Relaxed surfaces of Na3Fe5O9 (C2/c)

Miller indices refer to the conventional cell with roughly a = 13.4 Å, b = 12.1 Å, c = 5.3 Å, beta = 90.8°. A slab's termination, or an adsorbate's site, needn't be the most stable one. Unless it was free, the lattice is the bulk crystal's, which may come from another functional.

A (210) slab (40 Fe, 24 Na and 72 O atoms, net moment 2.2 μB), relaxed in r2SCAN+rVV10 with the first 63 atoms held:
136
Lattice="5.2705 0 0 -0.1651 27.3271 0 0 0 26.0896" pbc="T T F"
Na 1.394 7.566 10.945
Fe 1.093 11.078 10.886
O 2.173 12.603 10.896
Na 1.313 1.001 11.022
O 3.95 0.965 11.043
Fe 1.375 17.774 11.054
Fe 1.477 4.442 11.241
O 4.351 8.077 11.189
Fe 1.305 14.346 11.197
O 4.475 24.338 11.17
Na 1.076 21.416 11.291
Fe 1.008 24.732 11.253
O 3.175 17.649 11.433
O 4.596 11.118 11.579
O 0.49 16.176 11.588
O 1.923 9.676 11.728
Fe 4.093 2.604 11.895
Na 4.029 5.907 11.871
Fe 3.645 22.885 11.922
O 0.622 2.992 11.988
Fe 3.941 12.98 11.96
O 0.752 19.236 11.976
Fe 3.726 9.539 12.107
Na 3.783 26.328 12.139
O 1.15 26.364 12.12
O 2.888 14.761 12.247
Na 3.711 19.767 12.212
Fe 4.029 16.253 12.275
O 1.878 23.455 12.32
O 1.715 5.847 12.434
O 0.253 13.657 12.864
O 4.726 22.093 13.226
O 3.47 2.622 13.623
O 3.125 12.352 13.723
Fe 1.01 19.534 13.794
O 2.09 21.059 13.804
Na 1.23 9.456 13.93
Na 1.311 16.021 13.853
O 3.868 9.421 13.951
Fe 1.292 26.229 13.962
O 4.558 5.466 14.078
Fe 1.394 12.897 14.149
O 4.268 16.532 14.097
Fe 1.223 22.801 14.105
Na 1.158 2.544 14.199
Fe 1.09 5.861 14.161
O 3.092 26.105 14.341
O 4.513 19.573 14.487
O 0.407 24.632 14.496
O 1.84 18.131 14.636
Fe 3.728 4.013 14.83
Fe 4.01 11.059 14.803
Na 3.946 14.363 14.779
O 0.835 0.364 14.884
O 0.54 11.448 14.896
Fe 3.858 21.436 14.868
O 1.233 7.492 15.028
Na 3.866 7.456 15.047
Fe 3.643 17.995 15.015
Na 3.794 0.895 15.12
O 1.96 4.583 15.228
O 2.806 23.216 15.155
Fe 3.947 24.708 15.183
O 0.213 4.531 7.601
O 3.476 13.002 7.868
Na 1.467 19.84 7.947
O 3.405 22.88 7.936
O 2.557 4.147 8.005
O 3.781 19.83 8.111
Na 1.279 26.706 8.1
Fe 1.172 3.009 8.184
Na 1.165 12.871 8.233
O 4.494 15.885 8.296
Fe 1.426 5.765 8.421
Fe 1.483 9.212 8.385
O 4.262 26.903 8.396
O 0.591 7.574 8.462
O 3.258 9.142 8.558
Fe 0.923 16.236 8.631
O 2.034 1.525 8.682
Fe 4.18 21.41 8.774
Na 4.251 24.79 8.892
O 4.872 2.568 8.973
Fe 3.719 14.336 8.958
O 0.712 21.714 9.04
Fe 4.126 4.397 9.062
O 0.84 10.76 9.06
Na 3.793 17.932 9.14
Fe 2.042 22.949 9.096
Fe 3.823 1.044 9.159
O 3.059 6.292 9.225
Na 3.815 11.263 9.209
O 1.254 17.92 9.202
Fe 4.175 7.767 9.334
O 1.939 14.934 9.385
O 1.583 24.694 9.491
O 0.342 5.336 10.046
O 4.815 13.672 10.354
O 3.261 21.717 10.506
O 3.221 3.928 10.827
O 1.759 14.075 15.562
O 0.17 22.096 15.741
O 4.802 3.065 16.003
O 3.431 11.095 16.566
Fe 1.015 0.702 16.734
O 3.049 20.869 16.673
O 2.062 2.236 16.852
Fe 1.38 7.415 16.905
Na 1.203 17.857 16.924
O 3.76 17.868 16.871
Na 1.206 24.519 16.862
Fe 1.167 4.05 17.036
Fe 2.977 12.839 16.967
O 4.307 14.073 17.032
O 4.178 25.014 17.015
O 0.321 5.875 17.103
Fe 1.316 21.454 17.124
Na 0.779 10.993 17.166
Fe 0.839 14.378 17.295
O 3.172 6.948 17.373
Fe 4.064 19.558 17.441
O 1.744 26.654 17.517
O 4.559 0.847 17.62
Fe 3.849 2.68 17.621
O 0.773 8.88 17.671
Fe 3.521 26.553 17.688
O 0.494 19.908 17.757
Fe 4.035 5.462 17.856
Na 3.864 22.907 17.856
Na 3.754 9.089 17.963
O 1.234 15.959 17.958
O 2.67 4.341 18.103
O 1.616 12.906 18.128
Na 3.547 15.947 18.12
O 1.545 22.791 18.213
O 5.031 3.917 18.427

A (011) slab (50 Fe, 30 Na and 90 O atoms, net moment 0.5 μB), relaxed in r2SCAN+rVV10 with the first 66 atoms held:
170
Lattice="13.0423 0 0 -0.0667 13.3228 0 0 0 26.7319" pbc="T T F"
Na 8.222 10.118 11.097
O 6.661 8.404 11.181
Fe 8.43 13.249 11.202
Na 8.346 3.061 11.31
Na 8.1 6.589 11.28
O 1.584 13.252 11.265
Fe 0.816 4.72 11.446
O 10.038 12.134 11.427
Fe 0.61 11.697 11.523
O 12.142 8.399 11.641
O 11.95 1.155 11.679
O 1.622 10.18 11.742
Fe 0.78 1.466 11.823
Fe 0.935 8.452 11.765
O 2.466 5.467 11.906
O 3.875 7.697 12.091
Fe 5.529 11.689 12.231
O 4.715 2.978 12.303
Fe 5.392 4.71 12.305
O 7.223 4.761 12.404
O 7.377 11.996 12.369
Fe 5.723 1.458 12.521
O 9.273 1.03 12.602
Fe 5.516 8.443 12.622
Na 11.015 10.099 12.744
Na 11.261 6.572 12.765
O 4.67 13.235 12.783
O 12.698 4.756 12.866
Na 11.148 3.043 12.953
O 12.508 11.989 12.983
Fe 10.925 13.229 12.98
O 5.023 10.164 13.12
O 8.837 9.628 13.347
O 1.39 7.796 13.449
Na 2.799 3.429 13.508
O 1.239 1.716 13.591
Fe 3.007 6.56 13.612
O 9.204 6.563 13.676
Na 2.856 9.695 13.721
Na 2.611 13.223 13.69
O 4.615 5.445 13.838
Fe 8.23 5.008 13.933
Fe 8.368 11.354 13.856
O 6.719 1.711 14.051
O 6.461 7.789 14.09
Fe 8.555 1.764 14.175
O 9.241 3.491 14.152
Fe 8.332 8.1 14.234
O 10.019 12.101 14.316
O 11.495 1.008 14.501
Fe 0.106 5 14.641
O 12.267 9.612 14.713
Fe 12.945 11.344 14.715
O 1.954 5.307 14.779
O 1.734 11.395 14.814
Fe 0.233 8.092 14.931
Fe 0.093 1.754 15.032
O 3.784 7.664 15.012
Na 5.592 3.411 15.155
O 12.289 6.546 15.194
Na 5.771 13.206 15.175
O 7.208 11.39 15.276
O 7.085 5.3 15.393
Fe 5.503 6.54 15.39
Na 5.658 9.677 15.363
O 12.642 3.476 15.531
Fe 3.063 4.903 7.429
O 2.117 6.499 7.65
Fe 3.326 11.667 7.589
O 5.07 11.892 7.649
O 2.307 3.282 7.67
O 4.797 4.97 7.666
O 7.524 1.143 7.806
O 2.618 9.987 7.823
Fe 3.057 8.194 7.915
O 2.424 13.22 7.897
Fe 3.126 1.638 7.971
Na 12.921 3.585 8.029
Na 8.836 10.267 8.008
Na 9.053 2.991 8.098
O 10.58 4.684 8.066
Na 9.166 6.394 8.131
O 10.166 12.112 8.154
Fe 8.734 13.291 8.43
Na 0.399 10.001 8.473
O 12.392 8.031 8.594
O 6.752 9.63 8.577
O 12.058 1.745 8.788
Na 0.416 0.08 8.917
Fe 0.674 6.814 8.936
Fe 6.019 5.064 9.022
O 7.098 6.563 8.961
Fe 6.118 11.315 9.008
O 4.559 1.739 9.088
Fe 6.429 1.808 9.192
O 7.033 3.571 9.277
O 4.283 7.838 9.271
Fe 6.192 8.109 9.4
O 7.736 12.11 9.543
O 9.389 1.095 9.818
Fe 11.034 5.013 9.764
O 12.98 5.29 9.787
O 10.142 9.709 9.817
Fe 10.791 11.482 9.817
O 12.64 11.486 9.963
Fe 11.167 8.202 10.068
Fe 11.059 1.88 10.21
O 10.214 6.634 10.297
O 1.715 7.562 10.283
Na 3.501 3.351 10.388
Na 3.784 0 10.456
O 4.875 5.318 10.539
Na 3.481 9.703 10.521
O 4.987 11.389 10.476
Fe 3.44 6.628 10.68
O 10.535 3.573 10.805
O 6.811 1.18 10.971
O 1.346 3.013 11.033
O 3.401 2.902 15.707
Na 10.295 9.998 15.682
O 8.989 1.114 15.861
Na 10.178 6.464 15.929
Fe 10.479 13.227 15.925
O 8.818 8.338 15.998
Na 10.482 3.019 16.1
O 3.748 13.187 16.126
Fe 2.84 4.592 16.319
O 12.074 11.943 16.291
Fe 2.718 11.658 16.38
O 1.085 1.028 16.455
O 1.235 8.313 16.502
O 4.586 5.349 16.598
Fe 2.923 1.428 16.659
Fe 3.074 8.337 16.651
O 3.709 10.101 16.661
O 6.09 7.67 16.89
Fe 7.653 11.677 17.072
O 9.505 11.911 17.145
O 11.485 0.979 17.179
O 6.991 2.899 17.217
Fe 7.461 4.678 17.222
O 9.324 4.793 17.308
Fe 8.066 1.421 17.523
Fe 7.719 8.462 17.484
Na 0.47 6.357 17.575
O 6.884 13.262 17.632
O 1.955 4.746 17.827
O 1.661 12.03 17.825
O 11.233 9.492 17.926
O 7.072 10.142 17.879
Fe 11.088 11.325 17.927
Fe 0.201 13.182 17.922
Na 0.549 10.027 17.953
Fe 5.074 6.479 18.063
Na 4.808 0.017 18.297
O 3.446 1.769 18.312
Na 4.938 3.437 18.303
O 3.713 7.665 18.275
O 11.4 6.52 18.542
Na 4.992 9.564 18.472
Fe 10.512 4.941 18.648
O 6.412 5.372 18.585
O 9.469 1.685 18.715
Fe 11.242 1.774 18.735
Fe 10.489 8.076 18.715
Na 1.327 2.894 18.814
O 8.747 7.833 18.845
O 12.276 11.982 19.018
O 11.464 3.526 19.101
O 12.863 1.285 19.225

A (011) slab (50 Fe, 30 Na and 90 O atoms, net moment 2.7 μB), relaxed in r2SCAN+rVV10 with the first 66 atoms held:
170
Lattice="13.0423 0 0 -0.0667 13.3228 0 0 0 26.7319" pbc="T T F"
Na 8.222 10.118 11.097
O 6.661 8.404 11.181
Fe 8.43 13.249 11.202
Na 8.346 3.061 11.31
Na 8.1 6.589 11.28
O 1.584 13.252 11.265
Fe 0.816 4.72 11.446
O 10.038 12.134 11.427
Fe 0.61 11.697 11.523
O 12.142 8.399 11.641
O 11.95 1.155 11.679
O 1.622 10.18 11.742
Fe 0.78 1.466 11.823
Fe 0.935 8.452 11.765
O 2.466 5.467 11.906
O 3.875 7.697 12.091
Fe 5.529 11.689 12.231
O 4.715 2.978 12.303
Fe 5.392 4.71 12.305
O 7.223 4.761 12.404
O 7.377 11.996 12.369
Fe 5.723 1.458 12.521
O 9.273 1.03 12.602
Fe 5.516 8.443 12.622
Na 11.015 10.099 12.744
Na 11.261 6.572 12.765
O 4.67 13.235 12.783
O 12.698 4.756 12.866
Na 11.148 3.043 12.953
O 12.508 11.989 12.983
Fe 10.925 13.229 12.98
O 5.023 10.164 13.12
O 8.837 9.628 13.347
O 1.39 7.796 13.449
Na 2.799 3.429 13.508
O 1.239 1.716 13.591
Fe 3.007 6.56 13.612
O 9.204 6.563 13.676
Na 2.856 9.695 13.721
Na 2.611 13.223 13.69
O 4.615 5.445 13.838
Fe 8.23 5.008 13.933
Fe 8.368 11.354 13.856
O 6.719 1.711 14.051
O 6.461 7.789 14.09
Fe 8.555 1.764 14.175
O 9.241 3.491 14.152
Fe 8.332 8.1 14.234
O 10.019 12.101 14.316
O 11.495 1.008 14.501
Fe 0.106 5 14.641
O 12.267 9.612 14.713
Fe 12.945 11.344 14.715
O 1.954 5.307 14.779
O 1.734 11.395 14.814
Fe 0.233 8.092 14.931
Fe 0.093 1.754 15.032
O 3.784 7.664 15.012
Na 5.592 3.411 15.155
O 12.289 6.546 15.194
Na 5.771 13.206 15.175
O 7.208 11.39 15.276
O 7.085 5.3 15.393
Fe 5.503 6.54 15.39
Na 5.658 9.677 15.363
O 12.642 3.476 15.531
O 4.75 5.012 7.714
O 1.988 6.619 7.653
O 4.989 11.888 7.662
O 7.518 1.146 7.799
Fe 2.985 5.017 7.768
Fe 3.242 11.679 7.793
Fe 3.191 1.695 7.936
O 2.317 3.289 7.876
O 2.486 0.008 7.967
Na 8.827 10.28 7.999
Na 9.065 2.994 8.078
Na 12.939 3.575 8.06
O 10.578 4.703 8.078
Na 9.178 6.424 8.103
O 2.497 9.995 8.092
O 10.168 12.116 8.146
Fe 2.806 8.221 8.362
Na 0.207 10.051 8.38
Fe 8.73 13.292 8.423
O 12.288 8.037 8.57
O 6.756 9.648 8.568
O 12.028 1.753 8.777
Na 0.402 0.108 8.938
O 7.118 6.585 8.94
Fe 0.529 6.786 8.914
Fe 6.029 5.08 8.993
Fe 6.099 11.335 8.98
O 4.581 1.753 9.087
Fe 6.459 1.821 9.2
O 7.047 3.578 9.262
O 4.326 7.877 9.309
Fe 6.227 8.126 9.394
O 7.731 12.121 9.531
O 9.379 1.095 9.812
Fe 10.986 5.011 9.786
O 12.923 5.302 9.839
O 10.126 9.727 9.824
Fe 10.778 11.499 9.819
O 12.625 11.5 9.97
O 1.754 7.708 10.118
Fe 11.123 8.212 10.091
Fe 11.047 1.876 10.214
O 10.19 6.639 10.318
Na 3.497 3.405 10.36
Na 3.789 -0.001 10.456
O 5.013 11.409 10.484
O 4.938 5.339 10.561
Fe 3.471 6.556 10.677
Na 3.552 9.753 10.668
O 10.515 3.567 10.816
O 6.815 1.187 10.971
O 1.341 3.015 11.034
O 3.399 2.902 15.703
Na 10.295 9.999 15.686
O 8.99 1.114 15.86
Na 10.177 6.467 15.935
Fe 10.48 13.227 15.929
O 8.816 8.341 15.997
Na 10.48 3.02 16.104
O 3.749 13.187 16.126
Fe 2.84 4.59 16.321
O 12.073 11.939 16.289
Fe 2.718 11.66 16.381
O 1.087 1.026 16.45
O 1.236 8.315 16.498
O 4.583 5.351 16.596
Fe 2.922 1.429 16.66
Fe 3.076 8.338 16.651
O 3.709 10.101 16.66
O 6.089 7.67 16.889
Fe 7.652 11.678 17.072
O 9.505 11.91 17.146
O 11.489 0.975 17.18
O 6.992 2.899 17.216
Fe 7.465 4.679 17.224
O 9.327 4.796 17.308
Fe 8.068 1.422 17.523
Fe 7.719 8.464 17.484
Na 0.473 6.363 17.585
O 6.884 13.263 17.631
O 1.951 4.746 17.826
O 1.661 12.031 17.825
O 11.233 9.493 17.928
O 7.067 10.143 17.877
Fe 11.087 11.325 17.929
Fe 0.2 13.184 17.924
Na 0.547 10.028 17.956
Fe 5.073 6.479 18.062
Na 4.809 0.02 18.298
O 3.447 1.772 18.312
Na 4.946 3.435 18.308
O 3.711 7.665 18.275
O 11.407 6.525 18.546
Na 4.99 9.564 18.474
Fe 10.529 4.937 18.638
O 6.408 5.371 18.585
O 9.472 1.683 18.712
Fe 11.246 1.775 18.738
Fe 10.491 8.075 18.72
Na 1.326 2.9 18.826
O 8.746 7.84 18.844
O 12.278 11.982 19.019
O 11.47 3.519 19.114
O 12.87 1.284 19.224

A (201) slab (30 Fe, 18 Na and 54 O atoms, net moment 1.7 μB), relaxed in r2SCAN+rVV10 with the first 38 atoms held:
102
Lattice="10.3375 0 0 -3.4536 9.7435 0 0 0 27.8951" pbc="T T F"
Fe 5.287 6.147 11.672
Fe 1.535 1.266 11.868
Fe -0.255 5.13 11.89
Fe 6.308 0.252 12.074
O 6.866 7.034 12.169
O -1.658 9.2 12.259
O 2.928 2.284 12.491
O -0.072 1.634 12.729
Na 5.982 9.224 12.699
O 5.828 1.834 12.91
Na 7.125 3.672 12.909
Fe 0.056 8.222 12.969
Na 2.402 4.444 13.126
O 4.146 5.938 13.096
O 3.762 8.994 13.328
O 1.485 7.029 13.531
O 0.049 4.588 13.647
Fe 4.178 1.772 13.751
Fe 7.526 6.94 13.947
Fe 3.286 7.335 13.969
Fe -0.261 2.78 14.153
O 0.417 9.731 14.248
O -1.019 7.298 14.338
O 7.032 5.286 14.57
Na 1.511 0.089 14.778
O 6.642 8.331 14.808
Na 7.125 0.867 14.988
O 8.425 2.703 14.989
Fe 0.476 6.01 15.048
O 3.995 2.917 15.175
Na 4.821 5.06 15.205
O 0.986 2.258 15.407
O 2.078 5.062 15.61
O 3.898 7.231 15.726
Fe 7.932 4.279 15.83
Fe 2.39 3.262 16.048
Fe 0.726 9.141 16.026
Fe 5.499 8.126 16.232
O 1.578 1.187 7.441
Fe 9.153 2.624 8.07
O 9.111 0.792 8.425
Fe 2.926 1.96 8.402
O -0.034 3.955 8.424
Na 6.525 1.24 8.612
O 7.554 3.279 8.619
Na -0.449 6.484 8.613
O 3.095 3.763 8.757
Fe 0.806 0.308 8.905
Na 4.551 5.462 8.88
O 1.413 7.773 8.966
O 4.362 1.117 9.117
O -1.26 8.853 9.393
Fe 1.415 3.794 9.534
O 7.761 6.372 9.507
Fe 0.598 9.101 9.746
Fe 5.029 8.973 9.802
Fe 7.461 4.621 9.948
O 1.381 1.897 10.024
O 4.536 7.268 10.312
O 6.724 9.257 10.421
O 7.382 0.458 10.608
Na 9.106 1.949 10.838
O 5.77 4.581 10.797
Fe -2.164 7.759 10.839
Na 4.512 2.708 10.861
Na 2.207 6.971 10.938
O 1.358 4.806 11.028
O 8.668 4.111 11.269
O -0.573 6.926 11.508
O 1.258 9.126 11.531
O -0.822 5.147 16.357
O 1.003 7.334 16.381
O 5.544 0.462 16.668
Na -1.679 7.347 16.924
O -0.899 9.491 16.852
Na 9.679 1.832 16.986
O 4.979 9.72 17.048
Na 5.087 2.624 17.165
Fe 2.708 6.505 17.203
O 6.857 4.042 17.319
O 6.425 7.249 17.589
O 4.09 5.172 17.757
Fe 5.916 5.527 17.842
O 2.575 2.622 17.853
Fe 3.333 9.64 17.929
Fe -0.112 5.145 18.133
Fe 2.477 0.694 18.384
O 3.027 7.911 18.386
O 1.669 5.378 18.493
O -0.559 3.426 18.738
O -0.873 6.465 18.886
O 0.785 0.815 19.125
Fe 3.202 4.081 19.127
Na 6.139 8.938 19.059
Na 7.585 3.248 19.309
O 6.786 1.075 19.39
Fe 0.93 2.622 19.393
Na 0.942 7.72 19.358
O 3.841 0.27 19.536
O 4.822 3.242 19.585
Fe 5.104 1.493 19.898
O 2.116 3.467 20.437

A (101) slab (50 Fe, 30 Na and 90 O atoms, net moment 0.3 μB), relaxed in r2SCAN+rVV10 with the first 74 atoms held:
170
Lattice="11.93 0 0 0 14.2667 0 0 0 28.5292" pbc="T T F"
O 4.861 4.774 11.794
Na 7.11 4.776 11.792
O 1.104 11.908 11.794
Na 10.784 11.91 11.792
Fe 0.782 4.752 11.863
Fe 5.183 11.885 11.863
Fe 3.858 6.275 12.216
Fe 2.107 13.408 12.216
Fe 10.011 6.569 12.331
Fe 7.884 13.702 12.331
O 7.258 1.145 12.711
O 10.637 8.279 12.711
Na 5.021 0.595 12.846
Na 0.944 7.729 12.846
O 0.632 3.14 12.941
O 2.223 5.675 12.918
O 5.333 10.273 12.941
O 3.742 12.808 12.918
O 3.552 2.387 12.958
O 2.413 9.52 12.958
O 9.74 2.949 13.121
O 11.337 5.48 13.071
O 8.375 6.224 13.088
O 8.155 10.082 13.121
O 6.557 12.614 13.071
O 9.52 13.357 13.088
Na 10.98 0.878 13.207
Na 6.915 8.012 13.207
O 1.277 0.332 13.342
O 4.688 7.465 13.342
Fe 1.922 2.03 13.737
Fe 4.043 9.163 13.737
Fe 8.085 2.34 13.835
Fe 9.81 9.473 13.835
Na 4.82 3.833 14.253
O 7.069 3.831 14.254
Fe 11.148 3.808 14.324
Fe 6.747 10.942 14.324
Na 1.145 10.967 14.253
O 10.826 10.965 14.254
Fe 8.072 5.332 14.677
Fe 9.823 12.465 14.677
Fe 1.919 5.626 14.792
Fe 4.046 12.759 14.792
O 4.672 0.202 15.171
O 1.293 7.335 15.171
Na 10.986 6.786 15.307
Na 6.909 13.919 15.307
O 8.378 1.443 15.419
O 11.298 2.197 15.401
O 9.707 4.732 15.379
O 9.517 8.577 15.419
O 6.597 9.33 15.401
O 8.188 11.865 15.379
O 0.593 4.537 15.532
O 3.555 5.281 15.549
O 5.372 11.67 15.532
O 2.41 12.414 15.549
O 2.19 2.006 15.581
O 3.775 9.139 15.581
Na 5.015 7.069 15.667
Na 0.95 14.202 15.667
O 7.242 6.522 15.802
O 10.653 13.655 15.802
Fe 10.008 1.087 16.198
Fe 7.887 8.22 16.198
Fe 3.845 1.397 16.296
Fe 2.12 8.53 16.296
O 4.861 2.888 16.715
Na 7.11 2.89 16.713
O 1.104 10.022 16.715
Na 10.784 10.024 16.713
Fe 0.782 2.865 16.784
Fe 5.183 9.999 16.784
Fe 8.032 1.2 7.743
Fe 9.863 8.334 7.743
O 7.397 2.907 7.771
O 10.496 10.041 7.77
Na 5.29 2.033 7.96
Na 0.674 9.167 7.96
O 9.697 0.889 8.161
O 8.198 8.022 8.161
O 6.645 0.166 8.343
O 11.25 7.301 8.343
O 9.82 4.996 8.424
O 8.074 12.13 8.424
Fe 8.178 4.2 8.878
Fe 9.716 11.334 8.878
O 7.044 5.569 9.452
Fe 10.989 5.774 9.493
O 10.85 12.702 9.452
Fe 6.906 12.907 9.494
Na 4.835 5.535 9.556
Na 1.13 12.669 9.556
Fe 10.007 0.056 9.746
Fe 7.888 7.189 9.746
O 4.601 2.169 10.087
O 1.364 9.303 10.087
Fe 4.054 0.403 10.182
Fe 1.911 7.536 10.182
Na 6.884 1.577 10.504
O 8.407 3.278 10.473
O 11.207 4.256 10.522
O 9.56 6.722 10.505
Na 11.012 8.709 10.503
O 9.488 10.412 10.474
O 6.689 11.389 10.522
O 8.335 13.855 10.505
O 2.315 0.034 10.553
Na 0.975 1.993 10.588
O 0.435 6.465 10.589
O 3.65 7.167 10.553
Na 4.99 9.127 10.585
O 5.531 13.598 10.59
O 2.157 3.951 10.714
O 3.808 11.084 10.714
O 10.758 1.289 10.888
O 7.136 8.422 10.888
Fe 10.028 2.956 11.251
Fe 7.867 10.089 11.25
Fe 3.76 3.307 11.353
Fe 2.205 10.44 11.353
Fe 3.767 4.359 17.149
Fe 2.201 11.491 17.15
Fe 10.02 4.703 17.275
Fe 7.874 11.843 17.271
O 10.731 6.382 17.634
O 7.154 13.508 17.634
O 2.165 3.743 17.757
O 3.811 10.878 17.754
O 11.223 3.436 17.95
Na 0.956 5.691 17.866
Na 4.992 12.847 17.858
O 3.652 0.515 17.96
O 9.594 0.931 18
O 0.515 1.215 17.965
O 8.391 4.386 18.048
Na 6.876 6.07 18.005
O 2.307 7.651 17.962
O 8.283 8.064 18
O 5.461 8.369 17.997
O 6.693 10.545 17.967
Na 11.019 13.221 18.013
O 9.497 11.52 18.052
Fe 1.929 0.076 18.331
Fe 4.028 7.221 18.338
O 4.622 5.478 18.43
O 1.346 12.593 18.439
Fe 7.892 0.47 18.793
Fe 9.989 7.603 18.785
Na 4.835 2.143 18.96
Na 1.112 9.277 18.957
Fe 10.914 1.863 19.106
O 7.041 2.084 19.065
Fe 6.944 9.008 19.09
O 10.836 9.22 19.056
Fe 8.162 3.462 19.644
Fe 9.713 10.584 19.636
O 9.768 2.729 20.129
O 8.08 9.842 20.101
O 11.192 0.343 20.231
O 6.688 7.532 20.211
O 9.676 6.802 20.38
O 8.205 13.902 20.37
Na 5.26 5.675 20.566
Na 0.679 12.785 20.569
O 7.34 4.756 20.745
Fe 8.024 6.429 20.799
O 10.52 11.84 20.766
Fe 9.854 13.529 20.817

A (331) slab (40 Fe, 24 Na and 72 O atoms, net moment 2 μB), relaxed in r2SCAN+rVV10 with the first 58 atoms held:
136
Lattice="8.9418 0 0 -0.8375 18.0734 0 0 0 26.8639" pbc="T T F"
Fe 4.101 1.844 11.27
O 6.426 8.917 11.281
O 5.279 6.305 11.512
Fe 4.56 8.111 11.477
O 7.333 14.234 11.506
Fe 1.714 17.053 11.49
O -0.111 17.326 11.649
O 2.806 7.231 11.651
Fe 5.509 14.515 11.679
Fe 3.493 5.252 11.754
O 1.602 4.576 11.853
Fe 3.956 11.624 11.895
O 4.412 3.554 11.983
O 0.501 8.973 11.971
O 3.431 0.453 12.314
Na 6.959 2.53 12.37
O 2.25 12.201 12.36
O 2.095 15.502 12.411
Na 4.83 17.623 12.428
Fe 6.689 5.525 12.479
O 0.262 2.025 12.593
Fe 7.755 8.64 12.615
Na 7.28 11.927 12.774
Na -0.109 15.049 12.972
Fe 0.24 0.257 13.129
O 7.744 6.876 13.152
Fe 1.322 3.355 13.281
Na 2.337 9.344 13.32
O 5.078 11.474 13.339
Na 1.052 6.367 13.384
O 4.929 14.776 13.402
O 4.592 8.475 13.454
O 3.573 5.364 13.719
O 6.657 17.992 13.77
O 6.377 4.328 13.873
Fe 3.214 15.328 13.862
O 5.231 1.715 14.103
Fe 4.512 3.522 14.069
O 7.284 9.645 14.097
Fe 1.665 12.464 14.082
O 2.758 2.642 14.242
O -0.16 12.737 14.241
Fe 3.444 0.663 14.345
Fe 5.461 9.926 14.271
O 0.716 18.06 14.444
Fe 3.907 7.035 14.486
O 0.452 4.384 14.563
O 3.525 17.038 14.575
O 2.545 13.937 14.906
O 2.202 7.612 14.952
O 2.046 10.913 15.002
Na 4.782 13.034 15.019
Na 6.073 16.014 14.961
Fe 6.64 0.936 15.071
Fe 7.706 4.051 15.206
O -0.624 15.509 15.185
Na 7.232 7.338 15.366
Na -0.158 10.46 15.563
O 0.955 11.606 7.364
Fe 0.476 10.073 8.113
Fe 1.803 12.878 8.346
Na 7.769 7.051 8.43
O 7.834 9.315 8.452
O 3.332 14.145 8.503
O 6.205 5.536 8.575
O 6.343 13.595 8.813
O 5.259 10.844 9.03
Fe 4.745 12.683 9.055
O 1.725 9.211 9.177
O 0.528 3.623 9.29
Fe 3.753 15.763 9.312
Fe 4.887 6.281 9.411
O 4.441 8.117 9.428
Fe 3.606 9.818 9.389
O 2.91 11.74 9.351
Fe 2.306 3.707 9.538
O 0.538 13.59 9.457
Na 6.206 3.5 9.61
O 3.487 5.092 9.706
Fe 6.78 10.023 9.801
O 2.303 16.655 9.81
O 2.848 2.063 9.94
Fe 7.759 13.18 9.952
O 0.326 6.636 10.055
Na 7.423 16.15 10.165
Na 0.68 1.475 10.39
O 7.793 11.415 10.519
Fe 0.167 4.903 10.568
O 5.067 15.952 10.563
Fe 1.387 7.964 10.657
O 5.76 1.423 10.801
Na 1.08 10.973 10.904
Na 2.254 13.894 10.904
O 4.632 13.078 10.955
O 7.526 4.434 11.285
O 3.568 9.896 11.285
O 7.711 2.285 15.714
Fe -0.569 13.731 15.787
Fe 0.494 16.808 15.846
Na 1.011 1.756 15.923
O 5.062 6.866 15.948
O 4.4 3.931 16.003
O 4.897 10.162 16.042
Na 2.147 4.754 16.119
O 3.531 0.765 16.288
Fe 3.14 10.773 16.466
O 6.669 13.327 16.461
Fe 5.52 5.231 16.594
Fe 1.481 7.976 16.622
O 5.522 17.868 16.599
O 7.325 4.977 16.823
O -0.221 8.278 16.768
Fe 2.523 13.995 16.815
O 4.282 15.176 16.795
Fe 3.498 16.966 16.802
O 1.842 16.001 16.855
Fe 3.77 2.486 17.047
O 0.738 13.505 17.075
O 3.521 12.449 17.162
O -0.293 17.82 17.181
Na 4.326 8.259 17.441
O 2.42 9.375 17.373
O 1.728 6.531 17.469
Na 5.67 11.674 17.543
Fe 5.91 14.671 17.485
O 2.121 2.829 17.564
Fe 6.998 17.484 17.877
Na 7.471 2.819 17.982
Na 8.563 6.377 18.045
O 5.165 2.374 18.242
Na 2.261 0.587 18.428
Na 0.236 15.267 18.423
Fe 5.66 0.669 18.521
O 6.998 15.739 18.453
O 3.491 17.529 18.597
O 7.392 0.716 19.082
